Relaxed structures from a DFT study of Bi on As's site at the Ga core of the 90° Shockley partial in GaAs (F-43m)

They can include metastable forms and reference structures, such as a clean host or a free molecule. Learned potentials proposed many of the starting structures, and made any amorphous part.

The defect in the dipole's cell (As287BiGa288, charge +2), relaxed in r2SCAN:
576
Lattice="19.6274 -19.6999 0.0151 21.968 19.6999 -0.0305 0 0 16.0337" pbc="T T T"
As 20.432 -16.821 0.019
Ga 22.714 -15.977 0.024
As 15.678 -13.541 0.016
As 22.614 -13.525 0.015
Ga 17.996 -12.713 0.016
Ga 24.885 -12.649 0.009
As 10.981 -10.266 0.026
As 17.967 -10.254 0.01
As 24.871 -10.211 0.003
Ga 13.318 -9.444 0.004
Ga 20.284 -9.431 0.007
As 20.324 -6.973 0.002
As 27.199 -6.97 -0.002
Ga 29.506 -6.19 0.017
Ga 8.636 -6.105 0.022
Ga 22.639 -6.143 0
As 29.564 -3.735 0.01
As 8.614 -3.62 0.028
Ga 3.833 -2.864 0.025
Ga 1.12 0.425 0.029
As 35.443 2.821 0.007
As 21.126 2.873 -0.012
As 7.572 3.018 0
Ga 23.463 3.716 -0.011
Ga 37.755 3.704 -0.007
As 16.669 6.146 -0.005
As 30.597 6.101 0.032
As 23.576 6.17 -0.005
Ga 32.935 6.946 0.003
Ga 18.976 6.969 -0.008
Ga 25.91 6.983 0.002
As 12.133 9.42 -0.012
As 19.012 9.421 -0.001
As 25.954 9.447 0
Ga 14.431 10.21 0.023
Ga 21.314 10.257 -0.007
Ga 28.284 10.269 0.014
As 21.286 12.715 -0.009
As 28.278 12.744 0
Ga 16.693 13.463 -0.01
Ga 23.592 13.543 -0.009
As 23.493 16.001 -0.016
Ga 18.856 16.796 -0.017
As 3.481 -0.409 0.093
Ga 7.794 0.612 0.111
Ga 30.581 3.616 0.086
As 14.407 12.646 0.067
Ga 31.877 -3.014 0.215
As 32.433 -0.626 0.726
As 34.727 -0.62 1.743
As 28.79 -0.471 1.945
Ga 24.32 0.434 1.925
As 16.982 -16.821 2.016
Ga 19.282 -15.982 2.023
As 19.166 -13.532 2.017
As 26.027 -13.452 2.009
Ga 14.469 -12.76 2.021
Ga 21.465 -12.705 2.018
As 14.468 -10.281 2.017
As 21.435 -10.253 2.009
As 28.3 -10.228 1.991
Ga 30.614 -9.494 2.001
Ga 9.814 -9.415 2.035
Ga 16.8 -9.446 2.017
Ga 23.732 -9.416 2.01
As 30.607 -7.07 2.006
As 16.845 -6.977 2.016
As 23.767 -6.967 2.003
As 9.833 -6.922 2.029
Ga 12.198 -6.152 1.991
Ga 19.179 -6.156 2.007
Ga 26.071 -6.159 2
As 5.063 -3.655 2.031
As 12.287 -3.688 1.955
As 19.307 -3.696 2.007
As 26.166 -3.706 1.994
Ga 35.111 -3.038 2.008
Ga 14.676 -2.859 1.978
Ga 21.642 -2.855 1.993
Ga 28.472 -2.926 2.01
As 15.008 -0.404 1.951
As 21.962 -0.408 1.973
Ga 17.374 0.413 1.968
Ga 39.279 0.429 1.974
Ga 10.909 0.728 2.01
As 4.229 2.89 2.016
As 17.668 2.859 1.985
As 24.625 2.878 1.981
As 10.858 3.113 2.006
Ga 34.152 3.566 2.011
Ga 19.992 3.696 1.986
Ga 27.001 3.672 1.994
Ga 6.452 3.825 2.025
Ga 13.203 3.782 1.996
As 27.08 6.139 1.999
As 34.098 6.065 1.999
As 13.246 6.211 1.997
As 20.11 6.15 1.995
Ga 29.43 6.936 2.042
Ga 8.686 7.049 1.958
Ga 15.557 6.972 2.004
Ga 22.425 6.989 1.997
As 15.573 9.409 2.022
As 22.471 9.447 1.999
As 29.459 9.423 2.018
Ga 17.867 10.233 2.004
Ga 24.789 10.275 2.001
As 17.834 12.682 2.005
As 24.775 12.739 1.997
Ga 20.121 13.52 1.996
Ga 27.097 13.575 2.004
As 20.015 15.974 1.985
Ga 22.296 16.815 1.984
As 21.972 19.272 1.988
Ga 32.894 -6.299 2.114
Ga 7.397 -2.796 2.054
Ga 4.664 0.451 2.079
As 31.704 2.771 2.138
As 32.858 -3.87 2.24
As 7.112 -0.32 2.237
Ga 31.034 0.398 2.453
As 11.74 -0.437 3.925
As 38.083 -0.434 3.916
Ga 27.643 0.409 3.898
Ga 35.696 0.411 3.881
As 20.433 -16.823 4.025
Ga 22.715 -15.981 4.041
As 15.674 -13.553 4.02
As 22.609 -13.533 4.023
Ga 17.993 -12.723 4.019
Ga 24.888 -12.687 4.032
As 10.981 -10.278 4.033
As 17.971 -10.265 4.015
As 24.856 -10.249 4.015
Ga 27.151 -9.456 4.003
Ga 13.312 -9.432 4.024
Ga 20.286 -9.438 4.012
As 13.343 -6.952 4.02
As 20.328 -6.981 4.006
As 27.157 -7.026 4.004
Ga 29.469 -6.325 4.01
Ga 15.687 -6.129 4.017
Ga 22.638 -6.144 4.003
Ga 8.669 -6.041 4.039
As 29.462 -3.912 3.998
As 36.244 -3.769 4.031
As 15.786 -3.655 4.023
As 22.76 -3.691 3.995
Ga 3.804 -2.876 4.023
Ga 11.141 -2.856 3.962
Ga 18.161 -2.855 4.005
Ga 25.073 -2.865 3.992
As 3.466 -0.418 4.025
As 18.447 -0.405 4.011
As 25.342 -0.414 3.963
Ga 1.135 0.426 3.996
Ga 14.053 0.433 4.029
Ga 20.823 0.426 3.983
As 28.141 2.831 4.021
As 14.271 2.883 3.983
As 21.127 2.873 3.986
As 35.414 2.852 3.998
As 7.54 3.035 4.035
Ga 16.579 3.695 3.998
Ga 23.468 3.705 3.984
Ga 37.751 3.691 3.982
As 16.67 6.143 4.008
As 23.582 6.165 3.995
As 9.815 6.33 3.985
Ga 32.936 6.93 4.013
Ga 12.132 7.031 4.006
Ga 18.975 6.965 4.001
Ga 25.916 6.985 3.999
As 19.01 9.415 4.004
As 12.13 9.454 4.006
As 25.964 9.454 4.002
Ga 14.441 10.2 4.035
Ga 21.309 10.253 4.003
Ga 28.296 10.288 4.014
As 21.279 12.708 4
As 28.303 12.774 4.007
Ga 16.694 13.481 4.017
Ga 23.581 13.533 3.998
As 23.473 15.989 3.988
Ga 18.859 16.815 3.981
As 8.679 -3.525 4.053
Ga 30.565 3.607 4.133
Ga 9.777 3.933 4.055
As 30.59 6.092 4.075
As 14.427 12.626 4.077
Ga 31.673 -3.04 4.243
Ga 8.081 0.663 4.364
As 31.155 -0.637 4.77
Ga 10.271 0.635 5.512
As 28.85 -0.617 5.757
As 34.784 -0.483 5.93
Ga 39.256 0.415 5.93
As 16.956 -16.833 6.02
Ga 19.262 -15.998 6.026
As 19.155 -13.544 6.025
As 26.024 -13.477 6.045
Ga 14.509 -12.724 6.028
Ga 21.456 -12.715 6.027
As 14.492 -10.26 6.02
As 21.427 -10.261 6.019
As 28.295 -10.214 6.018
Ga 30.608 -9.471 6.03
Ga 9.815 -9.414 6.037
Ga 16.817 -9.434 6.016
Ga 23.722 -9.423 6.015
As 16.86 -6.972 6.006
As 23.753 -6.978 6.01
As 30.606 -7.044 6.036
As 9.828 -6.92 6.041
Ga 19.19 -6.152 6.006
Ga 26.057 -6.184 6.007
Ga 12.177 -6.091 6.027
As 5 -3.704 6.027
As 19.319 -3.695 5.995
As 26.127 -3.742 6.004
As 12.233 -3.599 6.038
Ga 28.428 -3.02 5.982
Ga 21.651 -2.855 5.997
Ga 35.087 -2.945 6.019
Ga 7.298 -2.817 6.041
Ga 14.644 -2.799 6.045
As 21.956 -0.407 5.981
Ga 17.327 0.42 6.046
Ga 24.285 0.445 5.978
As 4.21 2.886 6.035
As 17.687 2.865 6.003
As 24.604 2.887 5.997
As 10.922 2.968 5.952
Ga 13.217 3.747 5.997
Ga 20.007 3.694 5.995
Ga 26.965 3.699 5.996
Ga 34.232 3.682 6.041
As 34.152 6.143 6.016
As 13.25 6.185 5.994
As 20.116 6.15 6.003
As 27.068 6.159 6.011
Ga 15.554 6.971 6.017
Ga 22.429 6.979 6.001
Ga 8.675 7.062 6.006
As 15.575 9.408 6.037
As 22.467 9.436 6.005
As 29.452 9.442 6.026
Ga 17.871 10.225 6.01
Ga 24.782 10.255 6.006
As 17.845 12.669 6.009
As 24.753 12.715 6.003
Ga 20.123 13.53 6.002
Ga 27.067 13.539 6.005
As 20.015 15.987 5.99
Ga 22.298 16.824 5.992
As 21.986 19.283 5.967
Ga 32.903 -6.286 6.091
As 6.74 -0.401 6.116
Ga 4.46 0.426 6.074
Ga 6.457 3.786 6.06
Ga 29.414 6.965 6.05
As 32.873 -3.854 6.172
As 14.935 -0.343 6.159
As 31.904 2.82 6.153
Ga 32.555 0.441 6.461
As 10.142 -0.408 7.736
Ga 10.815 -2.802 7.939
As 25.495 -0.41 7.921
Ga 27.892 0.423 7.89
Ga 35.94 0.386 7.886
As 20.414 -16.826 8.036
Ga 22.693 -15.983 8.04
As 15.682 -13.55 8.033
As 22.607 -13.528 8.032
Ga 17.997 -12.718 8.032
Ga 24.879 -12.651 8.028
As 10.98 -10.265 8.044
As 17.972 -10.259 8.023
As 24.867 -10.211 8.021
Ga 13.316 -9.44 8.022
Ga 20.286 -9.432 8.022
Ga 27.164 -9.394 8.014
As 13.363 -6.965 8.002
As 20.329 -6.974 8.014
As 27.196 -6.957 8.017
Ga 15.708 -6.154 8.01
Ga 29.507 -6.188 8.033
Ga 8.593 -6.133 8.043
Ga 22.641 -6.138 8.014
As 36.237 -3.794 8.006
As 8.503 -3.671 8.049
As 15.837 -3.694 7.997
As 22.765 -3.68 8.004
As 29.566 -3.733 8.026
Ga 3.808 -2.869 8.042
Ga 18.196 -2.871 8.002
Ga 25.084 -2.85 8.002
As 18.539 -0.426 7.986
As 38.241 -0.439 7.974
Ga 1.098 0.418 8.046
Ga 20.856 0.429 7.981
As 35.444 2.819 8.024
As 7.613 2.898 8.021
As 21.135 2.876 8.002
As 28.175 2.861 7.979
As 14.359 3.011 8.007
Ga 23.466 3.714 8.003
Ga 37.756 3.697 8.01
Ga 9.851 3.804 7.97
Ga 16.642 3.763 8.008
As 30.596 6.101 8.049
As 9.826 6.234 7.979
As 16.709 6.194 8.018
As 23.576 6.166 8.01
Ga 32.935 6.945 8.02
Ga 12.128 7.001 7.997
Ga 19.004 6.998 8.01
Ga 25.907 6.976 8.018
As 12.131 9.426 8.004
As 19.024 9.442 8.017
As 25.944 9.436 8.017
Ga 14.431 10.214 8.041
Ga 21.322 10.267 8.01
Ga 28.27 10.252 8.031
As 21.284 12.72 8.009
As 28.246 12.718 8.018
Ga 16.695 13.466 8.007
Ga 23.586 13.541 8.009
As 23.476 15.996 8.002
Ga 18.86 16.798 8
As 3.438 -0.418 8.106
Ga 7.862 0.418 8.113
Ga 30.58 3.617 8.101
As 14.408 12.65 8.084
Ga 31.879 -3.013 8.232
Ga 13.885 0.629 8.234
As 32.436 -0.625 8.744
Ga 11.658 0.62 9.301
As 34.73 -0.619 9.761
As 12.252 -3.586 9.88
Ga 24.331 0.436 9.937
As 10.961 2.938 9.935
As 16.979 -16.825 10.037
Ga 19.276 -15.985 10.042
As 19.164 -13.535 10.036
As 26.026 -13.478 10.01
Ga 14.471 -12.767 10.034
Ga 21.462 -12.705 10.034
As 14.474 -10.29 10.023
As 21.434 -10.252 10.026
As 28.294 -10.22 10.005
Ga 16.804 -9.451 10.027
Ga 30.61 -9.489 10.015
Ga 23.729 -9.41 10.025
As 30.606 -7.067 10.023
As 16.853 -6.984 10.019
As 23.765 -6.962 10.019
As 9.834 -6.909 10.037
Ga 19.185 -6.158 10.018
Ga 26.068 -6.152 10.019
Ga 12.184 -6.076 9.966
As 19.318 -3.698 10.012
As 26.163 -3.699 10.011
Ga 35.112 -3.037 10.026
Ga 21.651 -2.852 10.006
Ga 28.471 -2.924 10.026
Ga 14.693 -2.82 9.977
As 28.784 -0.468 9.96
As 15.223 -0.405 10.003
As 21.98 -0.405 9.977
Ga 17.51 0.417 10.011
Ga 39.285 0.426 10.002
As 4.215 2.881 10.023
As 17.715 2.872 10.007
As 24.628 2.881 9.999
Ga 34.152 3.565 10.028
Ga 20.019 3.706 10.011
Ga 27.002 3.674 10.012
Ga 6.453 3.785 9.975
Ga 13.202 3.834 9.98
As 27.082 6.142 10.017
As 34.097 6.063 10.015
As 13.267 6.249 10.014
As 20.125 6.159 10.014
Ga 15.574 6.995 10.021
Ga 22.434 6.992 10.016
Ga 8.675 7.059 9.958
As 15.583 9.427 10.04
As 22.472 9.448 10.017
As 29.461 9.427 10.035
Ga 17.874 10.246 10.023
Ga 24.787 10.27 10.02
As 17.838 12.691 10.024
As 24.764 12.731 10.017
Ga 20.124 13.526 10.016
Ga 27.081 13.561 10.025
As 20.016 15.979 10.007
Ga 22.297 16.817 10.009
As 21.979 19.274 10.025
Ga 9.817 -9.404 10.051
Ga 32.894 -6.297 10.131
As 5.027 -3.675 10.053
Ga 7.342 -2.805 10.093
Ga 4.611 0.435 10.095
Ga 29.432 6.939 10.06
As 6.98 -0.351 10.232
As 31.702 2.771 10.155
As 32.859 -3.868 10.257
Ga 31.031 0.398 10.468
As 11.81 -0.386 11.594
Ga 11.197 -2.776 11.94
As 38.082 -0.433 11.94
Ga 27.641 0.41 11.917
Ga 35.696 0.412 11.9
Ga 9.813 3.889 11.913
As 20.433 -16.823 12.046
Ga 22.714 -15.982 12.043
As 15.674 -13.553 12.037
As 22.609 -13.534 12.039
Ga 17.993 -12.722 12.037
Ga 24.887 -12.687 12.022
As 10.982 -10.276 12.046
As 17.97 -10.264 12.031
As 24.855 -10.248 12.025
Ga 27.15 -9.454 12.017
Ga 13.312 -9.429 12.015
Ga 20.285 -9.437 12.029
As 20.327 -6.98 12.023
As 27.155 -7.025 12.022
As 13.347 -6.949 11.98
Ga 29.467 -6.324 12.027
Ga 15.697 -6.145 12.017
Ga 22.637 -6.142 12.022
Ga 8.682 -6.021 12.048
As 29.461 -3.911 12.015
As 15.809 -3.679 12.003
As 22.758 -3.687 12.013
As 8.715 -3.502 12.05
Ga 18.183 -2.864 12.013
Ga 25.072 -2.861 12.012
As 18.555 -0.42 12.037
As 25.339 -0.411 11.985
Ga 1.144 0.426 12.043
Ga 14.094 0.408 11.982
Ga 20.893 0.427 12.014
As 28.141 2.832 12.04
As 14.285 2.877 11.959
As 21.144 2.878 12.014
As 35.413 2.852 12.017
As 7.544 3.046 12.005
Ga 16.581 3.694 12.001
Ga 23.479 3.71 12.009
Ga 37.751 3.691 12.002
As 16.679 6.145 12.021
As 23.589 6.17 12.016
As 9.826 6.3 11.95
Ga 32.936 6.932 12.028
Ga 12.131 7.044 12.006
Ga 18.981 6.969 12.016
Ga 25.922 6.99 12.019
As 19.014 9.419 12.021
As 12.127 9.464 12.022
As 25.969 9.46 12.02
Ga 21.312 10.256 12.021
Ga 28.301 10.296 12.031
As 21.281 12.711 12.02
As 28.313 12.784 12.021
Ga 16.694 13.483 12.036
Ga 23.583 13.536 12.019
As 23.476 15.991 12.015
Ga 18.859 16.817 12.003
As 36.244 -3.768 12.051
Ga 3.807 -2.875 12.053
As 3.479 -0.415 12.081
As 30.591 6.094 12.092
Ga 14.441 10.204 12.051
As 14.427 12.629 12.095
Ga 30.564 3.608 12.151
Ga 31.671 -3.04 12.26
Ga 8.015 0.658 12.252
As 31.152 -0.637 12.787
Ga 10.31 0.764 13.069
As 28.848 -0.617 13.775
As 34.779 -0.483 13.946
As 10.905 3.014 13.888
Ga 13.203 3.756 13.939
As 16.959 -16.829 14.041
Ga 19.267 -15.994 14.046
As 19.155 -13.541 14.045
As 26.027 -13.45 14.044
Ga 14.507 -12.717 14.041
Ga 21.457 -12.713 14.042
As 14.486 -10.252 14.026
As 21.426 -10.26 14.037
As 28.303 -10.23 14.023
Ga 30.609 -9.47 14.046
Ga 16.815 -9.435 14.033
Ga 23.723 -9.426 14.029
As 16.856 -6.974 14.022
As 23.752 -6.98 14.027
As 9.842 -6.918 14.046
Ga 19.188 -6.155 14.026
Ga 26.056 -6.187 14.027
Ga 12.205 -6.135 13.999
As 5.045 -3.682 14.048
As 12.285 -3.667 13.987
As 19.319 -3.699 14.017
As 26.125 -3.744 14.024
Ga 28.426 -3.021 14
Ga 14.678 -2.868 14.028
Ga 21.653 -2.857 14.02
Ga 35.084 -2.945 14.036
As 21.973 -0.41 14.028
Ga 17.405 0.414 14.031
Ga 24.296 0.446 14.012
Ga 39.254 0.418 13.955
As 4.222 2.891 14.042
As 17.676 2.862 14.015
As 24.609 2.889 14.022
Ga 20.001 3.696 14.016
Ga 26.969 3.701 14.017
Ga 6.45 3.826 14.009
As 34.151 6.144 14.031
As 13.25 6.191 13.996
As 20.114 6.151 14.021
As 27.071 6.162 14.031
Ga 8.694 7.04 13.983
Ga 15.553 6.97 14.023
Ga 22.43 6.983 14.02
As 22.472 9.441 14.023
As 29.456 9.445 14.042
Ga 17.871 10.224 14.026
Ga 24.79 10.264 14.024
As 17.845 12.668 14.027
As 24.769 12.727 14.021
Ga 20.124 13.529 14.021
Ga 27.088 13.555 14.022
As 20.017 15.987 14.011
Ga 22.299 16.825 14.015
As 21.984 19.284 13.999
Ga 9.818 -9.412 14.051
As 30.605 -7.044 14.055
Ga 32.902 -6.286 14.109
Ga 7.372 -2.829 14.055
As 15.043 -0.417 14.052
Ga 4.53 0.44 14.111
Ga 34.231 3.683 14.058
Ga 29.416 6.967 14.069
As 15.575 9.407 14.052
As 32.87 -3.854 14.189
As 6.872 -0.387 14.15
As 31.904 2.821 14.17
Ga 32.551 0.441 14.477
Bi 11.075 -0.29 15.606
Ga 27.896 0.422 15.911
Ga 35.932 0.388 15.901
Ga 9.842 3.821 15.932
Ga 27.174 -9.412 16.025
As 13.361 -6.974 16.017
Ga 15.707 -6.165 16.033
As 36.234 -3.796 16.023
As 15.835 -3.705 16.024
As 22.763 -3.685 16.028
Ga 11.028 -2.955 16.001
Ga 18.192 -2.878 16.025
Ga 25.083 -2.853 16.023
As 18.511 -0.43 16.025
As 25.5 -0.413 15.95
As 38.229 -0.441 15.988
Ga 20.84 0.426 16.016
Ga 13.884 0.519 15.99
As 14.232 2.937 15.994
As 28.178 2.859 15.998
Ga 16.569 3.699 16.016
As 9.83 6.244 15.987
Ga 12.136 6.994 16.006
